Relaxed point defects in SrRuO3 (Pm-3m)

Each is one defect in a periodic cell, named by the atoms that it adds and removes. Nearby atoms may have rearranged, and its site needn't be the most stable one. Unless it was free, the lattice is the bulk crystal's, which may come from another functional.

One O vacancy (O35Ru12Sr12, net moment 26.1 μB), relaxed in r2SCAN:
59
Lattice="3.9382 7.8763 3.9382 3.9382 3.9382 -7.8763 -7.8763 3.9382 3.9382" pbc="T T T"
O 2.246 3.942 -5.884
Ru 2.272 5.914 -5.892
O -0.069 5.969 -5.773
Sr 0.034 4.033 -3.972
O 2.299 5.902 -3.938
Sr 0 7.876 -3.938
Sr 3.97 7.982 -3.876
O 5.907 9.845 -3.938
O 2.155 9.875 -3.92
O -0.003 6.074 -2.169
O 0.069 9.783 -2.103
O -1.788 3.928 -2.002
O 1.969 3.938 -1.969
Ru -2.008 5.891 -1.998
Ru 1.998 5.928 -1.962
O -2.25 7.874 -1.962
O 2.146 7.892 -2.008
Ru -2.272 9.838 -1.984
Ru 1.992 9.851 -1.968
O 1.969 11.814 -1.969
Ru 5.969 9.827 -1.937
O 4.002 10.028 -1.804
Sr -0.015 4.021 -0.114
Sr -0.055 11.744 -0.053
O -1.792 1.975 0.002
Sr -3.86 3.879 0.048
O -5.605 5.839 0.014
O -1.969 5.907 0
O 1.667 5.975 -0.014
Sr -0.078 7.936 -0.048
Sr 3.938 7.876 0
O -2.146 9.839 -0.002
O 1.755 9.802 -0.028
O 1.783 13.754 -0.018
Sr -3.924 7.793 0.114
O 3.955 9.91 1.601
O 1.692 3.934 1.946
Ru 1.907 5.926 1.937
Ru 2.015 9.848 1.929
O 0.021 13.405 1.934
O -1.688 3.94 1.962
Ru -5.936 5.887 1.962
Ru -1.93 5.923 1.998
O -0.021 6.286 2.004
O -2.15 7.887 2.002
O 2.155 7.895 1.985
Ru -2.015 9.843 2.009
O 0 9.845 1.969
O -2.155 11.796 1.953
O -3.935 5.741 2.169
O -3.955 9.781 2.337
O -6.237 5.913 3.938
Sr -3.973 7.781 3.972
Sr 0.055 7.947 3.991
O -1.755 9.889 3.966
O -4.002 9.663 5.742
Ru -1.992 9.84 5.907
O -2.146 11.799 5.946
Sr -3.97 11.709 7.815
